Relaxed structures: Fm-3m Na2Se(111) on P3221 SiO2(01-11)

5 cells of Na2Se(111) on 3 of SiO2(01-11), with [10-1] along [2-1-10]; the film is strained by +2.3% and −0.5% in the plane and −0.4% along its normal. The learned potential PET-MAD placed the film on the substrate, for up to three pairs of terminations. DFT then relaxed up to 6 Å on each side of the interface, with the rest of the substrate held and the rest of the film rigid, and the same atoms of each slab alone.

The interface (50 Na, 108 O, 25 Se and 54 Si atoms), relaxed in r2SCAN+rVV10:
237
Lattice="4.874 0 0 -2.437 20.5212 0 0 0 51.2" pbc="T T F"
O 3.545 5.478 6.501
O 1.108 12.318 6.501
O -1.329 19.159 6.501
O 1.809 3.472 7.3
O -0.628 10.313 7.3
O 1.808 17.153 7.3
Si 2.731 4.816 7.615
Si 0.294 11.656 7.615
Si -2.143 18.496 7.615
O -0.113 1.616 7.765
O 2.324 8.456 7.765
O -0.113 15.297 7.765
Si 1.31 2.265 8.185
Si 3.747 9.106 8.185
Si 1.31 15.946 8.185
O 2.303 0.99 8.313
O -0.134 7.83 8.313
O 2.303 14.671 8.313
O 1.646 5.864 8.404
O -0.791 12.705 8.404
O 1.646 19.545 8.404
Si 3.807 0.562 8.47
Si 1.37 7.403 8.47
Si -1.067 14.243 8.47
O 3.58 4.306 8.973
O 1.143 11.146 8.973
O -1.294 17.987 8.973
O 1.1 2.708 9.746
O 3.537 9.549 9.746
O 1.1 16.389 9.746
O 4.152 0.84 10.416
O 1.715 7.68 10.416
O -0.722 14.52 10.416
Si 3.594 4.703 10.504
Si 1.157 11.543 10.504
Si -1.28 18.384 10.504
O -0.288 5.973 10.788
O 2.149 12.813 10.788
O -0.288 19.654 10.788
Si 0.173 2.236 10.938
Si 2.61 9.077 10.938
Si 0.173 15.917 10.938
O 2.179 5.136 11.139
O -0.258 11.977 11.139
O 2.179 18.817 11.139
O 4.017 3.386 11.367
Si 1.16 6.329 11.358
O 1.58 10.226 11.367
Si -1.277 13.17 11.358
O -0.857 17.067 11.367
Si 1.16 20.01 11.358
O 1.107 1.922 12.193
O 3.544 8.762 12.193
O 1.107 15.603 12.193
O 1.107 6.646 12.934
O -1.33 13.487 12.934
O 1.107 20.327 12.934
Si 1.132 2.183 13.789
Si 3.569 9.024 13.789
Si 1.132 15.864 13.789
O 4.112 5.115 13.937
O 1.675 11.955 13.937
O -0.762 18.796 13.937
O 2.092 3.445 14.109
O -0.345 10.285 14.109
O 2.092 17.125 14.109
Si 0.173 6.402 14.224
Si 2.61 13.243 14.224
Si 0.173 20.083 14.224
O 4.529 2.519 14.339
O 2.092 9.36 14.339
O -0.345 16.2 14.339
O 1.675 0.849 14.512
O -0.762 7.689 14.512
O 1.675 14.53 14.512
Si 3.569 3.78 14.66
Si 1.132 10.621 14.66
Si -1.305 17.461 14.66
O 1.107 6.158 15.515
O -1.33 12.998 15.515
O 1.107 19.839 15.515
O 3.544 4.042 16.256
O 1.107 10.882 16.256
O -1.33 17.723 16.256
Si 1.132 6.419 17.11
Si -1.305 13.259 17.11
Si 1.132 20.1 17.11
O 1.675 2.51 17.259
O -0.762 9.351 17.259
O 1.675 16.191 17.259
O 4.529 0.84 17.431
O 2.092 7.68 17.431
O -0.345 14.521 17.431
Si 2.61 3.797 17.546
Si 0.173 10.638 17.546
Si 2.61 17.478 17.546
O -0.345 6.755 17.661
O 2.092 13.595 17.661
O -0.345 20.436 17.661
O 1.675 5.085 17.833
O -0.762 11.925 17.833
O 1.675 18.765 17.833
Si 1.132 1.176 17.982
Si 3.569 8.016 17.982
Si 1.132 14.857 17.982
O 3.544 3.553 18.837
O 1.107 10.394 18.837
O -1.33 17.234 18.837
O 1.107 1.437 19.577
O 3.544 8.277 19.577
O 1.107 15.118 19.577
Si 3.603 3.895 20.405
Si 1.161 10.695 20.431
Si -1.309 17.474 20.44
O 1.678 6.785 20.457
O 1.525 20.464 20.468
O -0.224 5.051 20.642
O 2.137 11.95 20.726
O -0.367 18.756 20.726
Si 0.156 1.068 20.813
O -0.664 13.596 20.769
Si 2.604 8.066 20.854
Si 0.267 14.9 20.944
O 2.167 4.209 21.02
O -0.324 10.994 20.959
O 2.089 17.872 20.971
O 1.707 9.36 21.161
O -0.721 16.174 21.174
Si 1.188 5.511 21.286
Si 1.09 19.097 21.302
O 4.129 2.504 21.36
Si -1.278 12.231 21.384
O 1.101 0.646 22.012
O 3.518 7.693 22.112
O 1.336 14.79 22.155
O 1.119 5.838 22.837
O 1.11 19.495 22.853
O -1.348 12.343 22.97
Si 3.747 2.774 23.186
O 2.227 2.415 23.434
O 4.059 4.29 23.376
Si 1.247 1.12 23.555
Si 3.586 8.032 23.7
Si 1.39 14.927 23.777
O 4.667 1.718 23.949
O -0.278 9.251 23.913
O -0.556 17.893 24.011
Si 0.184 5.413 24.131
O 1.587 10.981 24.18
O 2.129 8.362 24.289
O -0.103 15.281 24.265
O 2.359 16.131 24.297
Si 0.394 19.188 24.321
O 4.061 6.671 24.445
Si 2.725 12.156 24.378
O 1.807 13.55 24.5
O -0.659 20.501 24.496
Si 1.084 9.552 24.767
Si -1 16.535 24.799
O 0.969 4.904 25.359
O 1.325 19.244 25.556
O -1.298 11.917 25.651
Na 2.313 6.593 26.242
Na 0.645 12.403 26.412
Na 2.898 0.608 26.689
Na 1.781 15.326 26.937
Se 0.828 9.299 26.951
Se -0.722 16.745 26.996
Na 0.455 3.942 27.314
Na 2.559 19.04 27.335
Na 3.206 10.856 27.626
Se 0.43 1.19 28.178
Se 2.849 5.169 28.558
Se 2.069 13.239 28.645
Na 2.805 2.44 29.405
Na 0.362 6.375 29.42
Na -0.336 14.293 29.453
Na 0.242 0.87 31.158
Na 2.63 5.079 31.406
Na 2.436 13.189 31.401
Na 0.148 9.28 31.517
Na 0.151 17.439 31.509
Se 2.582 2.336 32.321
Se 0.145 6.441 32.321
Se 2.581 10.545 32.321
Se 0.145 14.649 32.321
Se 2.581 18.753 32.321
Na 0.145 3.694 33.28
Na 2.582 7.798 33.28
Na 0.145 11.902 33.28
Na 2.582 16.006 33.28
Na 0.145 20.111 33.28
Na 2.582 2.345 35.23
Na 0.145 6.449 35.23
Na 2.582 10.553 35.23
Na 0.145 14.658 35.23
Na 2.582 18.762 35.23
Se 0.145 3.704 36.193
Se 2.582 7.809 36.193
Se 0.145 11.913 36.193
Se 2.582 16.017 36.193
Se 0.144 20.121 36.193
Na 0.145 0.958 37.152
Na 2.582 5.062 37.152
Na 0.145 9.166 37.152
Na 2.582 13.27 37.152
Na 0.145 17.374 37.152
Na 0.145 3.713 39.102
Na 2.582 7.817 39.102
Na 0.145 11.921 39.102
Na 2.582 16.026 39.102
Na 0.145 20.13 39.102
Se 0.145 0.968 40.065
Se 2.581 5.072 40.065
Se 0.145 9.177 40.065
Se 2.582 13.281 40.065
Se 0.145 17.385 40.065
Na 2.576 2.321 41.026
Na 0.139 6.426 41.026
Na 2.576 10.53 41.026
Na 0.139 14.634 41.026
Na 2.576 18.738 41.026
Na 0.154 0.984 42.956
Na 2.591 5.088 42.956
Na 0.154 9.192 42.956
Na 2.591 13.296 42.956
Na 0.154 17.401 42.956
Se 2.586 2.339 43.969
Se 0.149 6.443 43.969
Se 2.586 10.547 43.969
Se 0.149 14.652 43.969
Se 2.586 18.756 43.969
Na 0.148 3.699 44.816
Na 2.585 7.804 44.816
Na 0.148 11.908 44.816
Na 2.585 16.012 44.816
Na 0.148 20.116 44.816

The strained slab of Fm-3m Na2Se(111) alone (50 Na and 25 Se atoms), relaxed in r2SCAN+rVV10:
75
Lattice="4.874 0 0 -2.437 20.5212 0 0 0 30.24" pbc="T T F"
Na 0.174 3.814 6.506
Na 2.617 7.921 6.509
Na 0.183 12.019 6.514
Na 2.621 16.127 6.502
Na 0.173 20.234 6.514
Se 2.614 5.175 7.349
Se 2.623 13.384 7.349
Se 0.182 17.488 7.344
Se 0.177 1.07 7.352
Se 0.181 9.276 7.352
Na 2.611 2.434 8.352
Na 0.182 6.533 8.353
Na 2.613 10.64 8.355
Na 0.182 14.745 8.351
Na 2.618 18.841 8.352
Na 0.177 1.084 10.279
Na 2.614 5.191 10.279
Na 0.176 9.295 10.277
Na 2.614 13.399 10.277
Na 0.178 17.503 10.277
Se 2.613 2.442 11.243
Se 0.176 6.546 11.243
Se 2.613 10.65 11.243
Se 0.176 14.755 11.243
Se 2.613 18.859 11.243
Na 0.176 3.799 12.202
Na 2.613 7.904 12.202
Na 0.176 12.008 12.202
Na 2.613 16.112 12.202
Na 0.176 20.216 12.202
Na 2.614 2.451 14.152
Na 0.177 6.555 14.152
Na 2.614 10.659 14.152
Na 0.176 14.763 14.152
Na 2.614 18.868 14.152
Se 0.176 3.81 15.115
Se 2.613 7.914 15.115
Se 0.176 12.019 15.115
Se 2.613 16.123 15.115
Se 0.176 20.227 15.115
Na 0.176 1.063 16.074
Na 2.613 5.167 16.074
Na 0.176 9.272 16.074
Na 2.613 13.376 16.074
Na 0.176 17.48 16.074
Na 0.177 3.819 18.024
Na 2.614 7.923 18.024
Na 0.177 12.027 18.024
Na 2.614 16.131 18.024
Na 0.177 20.236 18.024
Se 0.176 1.074 18.987
Se 2.613 5.178 18.987
Se 0.176 9.282 18.987
Se 2.613 13.387 18.987
Se 0.176 17.491 18.987
Na 2.608 2.427 19.947
Na 0.171 6.531 19.947
Na 2.608 10.636 19.947
Na 0.171 14.74 19.947
Na 2.608 18.844 19.947
Na 0.185 1.089 21.878
Na 2.622 5.194 21.878
Na 0.185 9.298 21.878
Na 2.622 13.402 21.878
Na 0.185 17.506 21.878
Se 2.617 2.445 22.891
Se 0.18 6.549 22.891
Se 2.617 10.653 22.891
Se 0.18 14.757 22.891
Se 2.617 18.862 22.891
Na 0.179 3.805 23.738
Na 2.616 7.909 23.738
Na 0.179 12.013 23.738
Na 2.616 16.118 23.738
Na 0.179 20.222 23.738
